Relaxed structures from a DFT study of SiH3SiH2 adsorbed on Mo(110)

They can include metastable forms and reference structures, such as a clean host or a free molecule. Learned potentials proposed many of the starting structures, and made any amorphous part.

A slab (H5Mo64Si2), relaxed in rev-vdW-DF2 with the first 32 atoms held:
71
Lattice="10.9074 0 0 -3.6358 10.2836 0 0 0 25" pbc="T T F"
Mo 0 0 6
Mo 2.727 0 6
Mo 5.454 0 6
Mo 8.181 0 6
Mo -0.909 2.571 6
Mo 1.818 2.571 6
Mo 4.545 2.571 6
Mo 7.272 2.571 6
Mo -1.818 5.142 6
Mo 0.909 5.142 6
Mo 3.636 5.142 6
Mo 6.363 5.142 6
Mo -2.727 7.713 6
Mo 0 7.713 6
Mo 2.727 7.713 6
Mo 5.454 7.713 6
Mo 0.909 1.285 8.226
Mo 3.636 1.285 8.226
Mo 6.363 1.285 8.226
Mo 9.089 1.285 8.226
Mo 0 3.856 8.226
Mo 2.727 3.856 8.226
Mo 5.454 3.856 8.226
Mo 8.181 3.856 8.226
Mo -0.909 6.427 8.226
Mo 1.818 6.427 8.226
Mo 4.545 6.427 8.226
Mo 7.272 6.427 8.226
Mo -1.818 8.998 8.226
Mo 0.909 8.998 8.226
Mo 3.636 8.998 8.226
Mo 6.363 8.998 8.226
Mo 1.809 2.545 10.44
Mo 5.48 7.734 10.434
Mo 0.005 0.005 10.466
Mo 5.452 0.002 10.459
Mo 8.178 0.003 10.469
Mo 4.537 2.579 10.467
Mo 7.267 2.577 10.467
Mo 9.994 2.573 10.471
Mo -1.816 5.146 10.459
Mo 0.917 5.131 10.473
Mo 6.362 5.144 10.466
Mo 3.631 5.154 10.453
Mo -2.724 7.711 10.457
Mo 0.007 7.711 10.466
Mo 2.744 7.722 10.464
Mo -0.906 10.281 10.459
Mo 0.902 1.281 12.593
Mo 3.65 1.258 12.61
Mo 6.352 1.305 12.605
Mo 9.096 1.276 12.605
Mo 2.739 3.808 12.634
Mo -0.021 3.857 12.589
Mo 5.476 3.853 12.637
Mo 8.161 3.86 12.608
Mo -0.934 6.431 12.62
Mo 4.579 6.436 12.6
Mo 7.283 6.414 12.613
Mo -1.82 8.994 12.595
Mo 0.893 9.032 12.619
Mo 3.628 9.005 12.603
Mo 6.349 8.989 12.593
Mo 1.74 6.484 12.669
H 2.598 3.934 14.492
Si 3.243 5.49 14.51
H 1.722 6.308 14.522
Si 3.643 5.616 16.818
H 4.867 4.821 17.127
H 3.868 7.048 17.17
H 2.488 5.081 17.6

A slab (H5Mo64Si2), relaxed in rev-vdW-DF2 with the first 32 atoms held:
71
Lattice="10.9074 0 0 -3.6358 10.2836 0 0 0 25" pbc="T T F"
Mo 0 0 6
Mo 2.727 0 6
Mo 5.454 0 6
Mo 8.181 0 6
Mo -0.909 2.571 6
Mo 1.818 2.571 6
Mo 4.545 2.571 6
Mo 7.272 2.571 6
Mo -1.818 5.142 6
Mo 0.909 5.142 6
Mo 3.636 5.142 6
Mo 6.363 5.142 6
Mo -2.727 7.713 6
Mo 0 7.713 6
Mo 2.727 7.713 6
Mo 5.454 7.713 6
Mo 0.909 1.285 8.226
Mo 3.636 1.285 8.226
Mo 6.363 1.285 8.226
Mo 9.089 1.285 8.226
Mo 0 3.856 8.226
Mo 2.727 3.856 8.226
Mo 5.454 3.856 8.226
Mo 8.181 3.856 8.226
Mo -0.909 6.427 8.226
Mo 1.818 6.427 8.226
Mo 4.545 6.427 8.226
Mo 7.272 6.427 8.226
Mo -1.818 8.998 8.226
Mo 0.909 8.998 8.226
Mo 3.636 8.998 8.226
Mo 6.363 8.998 8.226
Mo 9.988 2.579 10.444
Mo 0.925 5.162 10.437
Mo 4.531 10.262 10.437
Mo 2.723 0.003 10.457
Mo 5.449 0.002 10.467
Mo 10.902 0.003 10.472
Mo 1.813 2.575 10.472
Mo 4.546 2.57 10.456
Mo 7.272 2.562 10.468
Mo -1.81 5.144 10.469
Mo 3.639 5.138 10.467
Mo 6.37 5.137 10.465
Mo -2.726 7.712 10.456
Mo -0.003 7.716 10.467
Mo 2.726 7.714 10.47
Mo 5.458 7.711 10.467
Mo 0.968 1.243 12.608
Mo 3.631 1.292 12.611
Mo 6.348 1.29 12.597
Mo 9.093 1.272 12.636
Mo 0.014 3.858 12.637
Mo 2.745 3.853 12.604
Mo 5.449 3.854 12.616
Mo -0.918 6.439 12.597
Mo 1.818 6.433 12.598
Mo 4.543 6.428 12.6
Mo 7.272 6.432 12.616
Mo -1.826 9.001 12.611
Mo 0.911 8.997 12.599
Mo 3.63 8.996 12.599
Mo 6.371 8.982 12.604
Mo 8.126 3.895 12.663
H 9.561 1.183 14.444
H 0.256 3.435 14.443
Si 9.549 2.888 14.557
Si 9.453 2.964 16.903
H 8.143 2.401 17.341
H -1.342 4.388 17.332
H -0.343 2.17 17.508
